Relaxed crystal structures

TiNb2B (Cmcm), relaxed in r2SCAN:
{"group": "Cmcm", "cell": {"a": 3.294, "b": 22.253, "c": 3.125}, "sites": [["Ti", "4c", 0, 0.0559, 0.25], ["Nb", "4c", 0, 0.3637, 0.25], ["Nb", "4c", 0, 0.2118, 0.25], ["B", "4c", 0, 0.4786, 0.25]]}

TiNb2B (Cmcm), relaxed in r2SCAN:
{"group": "Cmcm", "cell": {"a": 3.285, "b": 22.107, "c": 3.178}, "sites": [["Nb", "4c", 0, 0.0578, 0.25], ["Ti", "4c", 0, 0.3615, 0.25], ["Nb", "4c", 0, 0.2133, 0.25], ["B", "4c", 0, 0.477, 0.25]]}

Ti2Nb5B (Cmcm), relaxed in r2SCAN:
{"group": "Cmcm", "cell": {"a": 3.314, "b": 48.697, "c": 3.188}, "sites": [["Ti", "4c", 0, 0.0248, 0.25], ["Ti", "4c", 0, 0.4383, 0.25], ["Nb", "4c", 0, 0.095, 0.25], ["Nb", "4c", 0, 0.371, 0.25], ["Nb", "4c", 0, 0.1635, 0.25], ["Nb", "4c", 0, 0.3019, 0.25], ["Nb", "4c", 0, 0.2327, 0.25], ["B", "4c", 0, 0.49, 0.25]]}

Ti2Nb5B (Cmcm), relaxed in PBEsol:
{"group": "Cmcm", "cell": {"a": 3.276, "b": 48.142, "c": 3.166}, "sites": [["Ti", "4c", 0, 0.0249, 0.25], ["Ti", "4c", 0, 0.4382, 0.25], ["Nb", "4c", 0, 0.0948, 0.25], ["Nb", "4c", 0, 0.3712, 0.25], ["Nb", "4c", 0, 0.1635, 0.25], ["Nb", "4c", 0, 0.3019, 0.25], ["Nb", "4c", 0, 0.2326, 0.25], ["B", "4c", 0, 0.4899, 0.25]]}

Ti2MoB (Cmcm), relaxed in r2SCAN:
{"group": "Cmcm", "cell": {"a": 3.214, "b": 21.346, "c": 3.11}, "sites": [["Ti", "4c", 0, 0.0603, 0.25], ["Mo", "4c", 0, 0.3626, 0.25], ["Ti", "4c", 0, 0.2044, 0.25], ["B", "4c", 0, 0.4782, 0.25]]}

Ti2Nb3B2 (Pmmn), relaxed in r2SCAN:
{"group": "Pmmn", "origin": 2, "cell": {"a": 3.298, "b": 3.12, "c": 18.732}, "sites": [["Ti", "2a", 0.25, 0.25, 0.0482], ["Ti", "2b", 0.25, 0.75, 0.1786], ["Nb", "2b", 0.25, 0.75, 0.7253], ["Nb", "2b", 0.25, 0.75, 0.3631], ["Nb", "2b", 0.25, 0.75, 0.5466], ["B", "2a", 0.25, 0.25, 0.9141], ["B", "2b", 0.25, 0.75, 0.8619]]}

TiNb2B (Pmmn), relaxed in r2SCAN:
{"group": "Pmmn", "origin": 2, "cell": {"a": 3.308, "b": 3.127, "c": 22.107}, "sites": [["Ti", "2a", 0.25, 0.25, 0.0409], ["Ti", "2b", 0.25, 0.75, 0.1512], ["Nb", "2b", 0.25, 0.75, 0.7675], ["Nb", "2b", 0.25, 0.75, 0.3069], ["Nb", "2b", 0.25, 0.75, 0.6162], ["Nb", "2b", 0.25, 0.75, 0.4619], ["B", "2a", 0.25, 0.25, 0.9273], ["B", "2b", 0.25, 0.75, 0.8831]]}
